Relaxed structures: R-3m SrCN2(01-12) on R-3m AgScO2(0001)

4 cells of SrCN2(01-12) on 10 of AgScO2(0001), with [01-1-1] along [1-100]; the film is strained by +1.2% and +0.1% in the plane and +0.8% along its normal. The learned potential PET-MAD placed the film on the substrate, for up to three pairs of terminations. DFT then relaxed up to 6 Å on each side of the interface, with the rest of the substrate held and the rest of the film rigid, and the same atoms of each slab alone.

The interface (30 Ag, 24 C, 48 N, 60 O, 30 Sc and 24 Sr atoms), relaxed in r2SCAN+rVV10:
216
Lattice="-4.7991 -2.7708 0 7.9985 -13.8537 0 0 0 50.4" pbc="T T F"
Ag 3.298 -14.713 7.498
Ag 1.699 -11.942 7.498
Ag 0.099 -9.171 7.498
Ag -1.501 -6.401 7.498
Ag -3.1 -3.63 7.498
O 3.213 -16.611 8.891
O 1.614 -13.84 8.891
O 0.014 -11.069 8.891
O -1.586 -8.298 8.891
O -3.185 -5.528 8.891
O 4.786 -13.855 8.971
O 3.186 -11.084 8.971
O 1.587 -8.313 8.971
O -0.013 -5.542 8.971
O -1.613 -2.772 8.971
Sc 6.38 -12.935 9.904
Sc 4.78 -10.164 9.904
Sc 3.18 -7.393 9.904
Sc 1.581 -4.622 9.904
Sc -0.019 -1.852 9.904
Sc 4.817 -15.684 10.028
Sc 3.217 -12.913 10.028
Sc 1.617 -10.142 10.028
Sc 0.018 -7.371 10.028
Sc -1.582 -4.601 10.028
O 3.172 -14.789 10.993
O 6.422 -14.759 10.983
O 1.572 -12.018 10.993
O 4.823 -11.989 10.983
O -0.027 -9.247 10.993
O 3.223 -9.218 10.983
O -1.627 -6.477 10.993
O 1.623 -6.447 10.983
O -3.227 -3.706 10.993
O 0.023 -3.676 10.983
Ag 3.199 -14.777 13.045
Ag 1.6 -12.007 13.045
Ag 4.799 -12.007 13.045
Ag 0 -9.236 13.045
Ag 3.199 -9.236 13.045
Ag -1.6 -6.465 13.045
Ag 1.6 -6.465 13.045
Ag -3.199 -3.694 13.045
Ag 0 -3.694 13.045
Ag -1.6 -0.924 13.045
O 3.199 -14.777 15.112
O 1.6 -12.007 15.112
O 4.799 -12.007 15.112
O 0 -9.236 15.112
O 3.199 -9.236 15.112
O -1.6 -6.465 15.112
O 1.6 -6.465 15.112
O -3.199 -3.694 15.112
O 0 -3.694 15.112
O -1.6 -0.924 15.112
Sc 4.799 -13.854 16.14
Sc 3.199 -11.083 16.14
Sc 6.399 -11.083 16.14
Sc 1.6 -8.312 16.14
Sc 4.799 -8.312 16.14
Sc 0 -5.542 16.14
Sc 3.199 -5.542 16.14
Sc -1.6 -2.771 16.14
Sc 1.6 -2.771 16.14
Sc 0 0 16.14
O 3.199 -12.93 17.169
O 6.399 -12.93 17.169
O 1.6 -10.159 17.169
O 4.799 -10.159 17.169
O 0 -7.389 17.169
O 3.199 -7.389 17.169
O -1.6 -4.618 17.169
O 1.6 -4.618 17.169
O -3.199 -1.847 17.169
O 0 -1.847 17.169
Ag 3.199 -12.93 19.236
Ag 6.399 -12.93 19.236
Ag 1.6 -10.159 19.236
Ag 4.799 -10.159 19.236
Ag 0 -7.389 19.236
Ag 3.199 -7.389 19.236
Ag -1.6 -4.618 19.236
Ag 1.6 -4.618 19.236
Ag -3.199 -1.847 19.236
Ag 0 -1.847 19.236
O 3.142 -12.96 21.299
O 6.415 -12.921 21.28
O 1.599 -10.161 21.313
O 4.807 -10.12 21.3
O 0.031 -7.37 21.306
O 3.216 -7.385 21.316
O -1.601 -4.618 21.313
O 1.611 -4.605 21.316
O -3.254 -1.881 21.299
O 0.038 -1.86 21.3
Sc 4.755 -12.004 22.196
Sc -1.62 -0.963 22.196
Sc 0.038 -9.205 22.337
Sc 3.185 -9.239 22.336
Sc 1.609 -6.459 22.34
Sc -1.554 -6.447 22.337
Sc -0.01 -3.705 22.337
Sc 3.171 -14.793 22.39
Sc 1.616 -11.983 22.38
Sc -3.171 -3.691 22.38
O 4.798 -13.854 23.246
O 3.221 -11.104 23.335
O -1.561 -8.29 23.34
O -1.607 -2.741 23.335
O 7.95 -13.875 23.388
O -0.003 -11.073 23.435
O 6.356 -11.114 23.388
O 1.621 -8.313 23.429
O -3.192 -5.549 23.436
O 0.01 -5.522 23.431
Ag 3.375 -7.352 24.846
Ag 1.722 -4.483 24.847
Ag 4.938 -10.436 24.869
Ag -0.169 -1.586 24.87
Ag 5.803 -13.274 24.962
N 2.034 -6.215 26.377
Sr 1.442 -8.873 26.636
Sr -0.565 -5.401 26.628
N 3.904 -9.767 26.697
N -0.107 -2.821 26.694
C 3.01 -5.652 26.908
Sr 3.418 -12.307 26.957
Sr -2.55 -1.973 26.955
N 5.857 -13.245 27.103
C 4.9 -9.143 27.079
C 0.932 -2.271 27.076
C 6.913 -12.635 27.281
N -0.829 -7.869 27.426
N 3.157 -14.804 27.496
N 1.074 -11.28 27.474
N -2.831 -4.517 27.472
N 1.778 -8.636 29.338
N -0.19 -5.226 29.338
N 3.713 -12.114 29.529
N -2.234 -1.814 29.529
C 2.72 -8.093 29.915
C 0.749 -4.679 29.915
C 4.702 -11.562 30.013
Sr 1.324 -11.172 30.024
Sr -0.626 -7.748 29.984
Sr -2.615 -4.349 30.021
C -1.264 -1.229 30.013
Sr 3.366 -14.68 30.057
N 5.689 -11.012 30.506
N 3.662 -7.548 30.503
N 1.688 -4.131 30.504
N -0.298 -0.644 30.506
N 3.602 -14.614 32.568
N 1.602 -11.151 32.568
N -0.397 -7.687 32.568
N -2.397 -4.224 32.568
C 4.488 -13.985 33.14
Sr 5.887 -10.867 33.139
C 2.488 -10.521 33.14
Sr 3.887 -7.403 33.139
C 0.489 -7.058 33.14
Sr 1.888 -3.94 33.139
C -1.511 -3.595 33.14
Sr -0.112 -0.477 33.139
N 5.374 -13.355 33.713
N 3.374 -9.891 33.713
N 1.374 -6.428 33.713
N -0.625 -2.965 33.713
N 6.177 -10.818 35.71
N 4.177 -7.355 35.71
N 2.178 -3.892 35.71
N 0.178 -0.428 35.71
Sr 5.662 -13.305 36.282
C 2.264 -12.96 36.282
Sr 3.663 -9.842 36.282
C 0.264 -9.496 36.282
Sr 1.663 -6.378 36.282
C -1.735 -6.033 36.282
Sr -0.336 -2.915 36.282
C -3.735 -2.57 36.282
N 3.149 -12.33 36.855
N 1.15 -8.867 36.855
N -0.85 -5.403 36.855
N -2.849 -1.94 36.855
N 5.845 -13.15 38.903
N 3.846 -9.686 38.903
N 1.846 -6.223 38.903
N -0.153 -2.759 38.903
C 6.82 -12.58 39.388
C 4.821 -9.117 39.388
C 2.821 -5.654 39.388
C 0.822 -2.19 39.388
Sr 3.425 -12.232 39.45
Sr 1.425 -8.768 39.45
Sr -0.574 -5.305 39.45
Sr -2.574 -1.841 39.45
N 2.996 -14.783 39.87
N 0.997 -11.319 39.87
N -1.003 -7.856 39.87
N -3.002 -4.393 39.87
N 3.49 -12.194 42.114
N 1.49 -8.731 42.114
N -0.509 -5.268 42.114
N -2.509 -1.804 42.114
Sr 3.06 -14.75 42.432
Sr 1.06 -11.287 42.432
Sr -0.939 -7.823 42.432
Sr -2.939 -4.36 42.432
C 4.515 -11.601 42.481
C 2.516 -8.138 42.481
C 0.516 -4.675 42.481
C -1.484 -1.211 42.481
N 5.531 -11.014 42.812
N 3.531 -7.551 42.812
N 1.532 -4.088 42.812
N -0.468 -0.624 42.812

The strained slab of R-3m SrCN2(01-12) alone (24 C, 48 N and 24 Sr atoms), relaxed in r2SCAN+rVV10:
96
Lattice="-4.7991 -2.7708 0 7.9985 -13.8537 0 0 0 30.24" pbc="T T F"
N 5.986 -13.179 7.067
N 3.987 -9.716 7.064
N 1.988 -6.252 7.068
N -0.013 -2.788 7.066
C 7.005 -12.591 7.395
Sr 3.658 -12.214 7.42
C 5.006 -9.128 7.394
Sr 1.66 -8.751 7.42
C 3.007 -5.663 7.396
Sr -0.34 -5.287 7.421
C 1.007 -2.2 7.395
Sr -2.341 -1.824 7.42
N 3.237 -14.767 7.74
N 1.237 -11.303 7.74
N -0.761 -7.839 7.74
N -2.761 -4.377 7.74
N 3.698 -12.192 9.977
N 1.698 -8.729 9.978
N -0.302 -5.265 9.978
N -2.301 -1.802 9.977
Sr 3.271 -14.745 10.393
Sr 1.271 -11.282 10.393
Sr -0.728 -7.818 10.393
Sr -2.728 -4.355 10.393
C 4.677 -11.624 10.459
C 2.677 -8.161 10.459
C 0.678 -4.697 10.46
C -1.322 -1.234 10.459
N 5.658 -11.055 10.936
N 3.658 -7.591 10.936
N 1.659 -4.128 10.936
N -0.342 -0.664 10.936
N 3.559 -14.641 12.977
N 1.559 -11.177 12.977
N -0.44 -7.714 12.977
N -2.44 -4.25 12.977
Sr 5.844 -10.893 13.549
Sr 3.844 -7.43 13.549
Sr 1.845 -3.967 13.549
Sr -0.155 -0.503 13.549
C 4.445 -14.011 13.55
C 2.446 -10.548 13.55
C 0.446 -7.085 13.55
C -1.554 -3.621 13.55
N 5.331 -13.381 14.122
N 3.331 -9.918 14.122
N 1.331 -6.455 14.122
N -0.668 -2.991 14.122
N 6.134 -10.845 16.119
N 4.135 -7.381 16.119
N 2.135 -3.918 16.119
N 0.135 -0.455 16.119
Sr 5.619 -13.332 16.691
C 2.221 -12.987 16.692
Sr 3.62 -9.868 16.691
C 0.221 -9.523 16.692
Sr 1.62 -6.405 16.691
C -1.778 -6.06 16.692
Sr -0.379 -2.942 16.691
C -3.778 -2.596 16.692
N 3.107 -12.357 17.264
N 1.107 -8.893 17.264
N -0.893 -5.43 17.264
N -2.892 -1.966 17.264
N 5.802 -13.176 19.313
N 3.803 -9.713 19.313
N 1.803 -6.249 19.313
N -0.196 -2.786 19.313
C 6.777 -12.607 19.797
C 4.778 -9.144 19.797
C 2.778 -5.68 19.797
C 0.779 -2.217 19.797
Sr 3.382 -12.258 19.86
Sr 1.383 -8.795 19.86
Sr -0.617 -5.331 19.86
Sr -2.617 -1.868 19.86
N 2.954 -14.809 20.28
N 0.954 -11.346 20.28
N -1.046 -7.883 20.28
N -3.045 -4.419 20.28
N 3.447 -12.221 22.524
N 1.447 -8.758 22.524
N -0.552 -5.294 22.524
N -2.552 -1.831 22.524
Sr 3.017 -14.777 22.841
Sr 1.017 -11.313 22.841
Sr -0.982 -7.85 22.841
Sr -2.982 -4.386 22.841
C 4.473 -11.628 22.891
C 2.473 -8.165 22.891
C 0.473 -4.701 22.891
C -1.526 -1.238 22.891
N 5.488 -11.041 23.222
N 3.488 -7.578 23.222
N 1.489 -4.114 23.222
N -0.511 -0.651 23.222
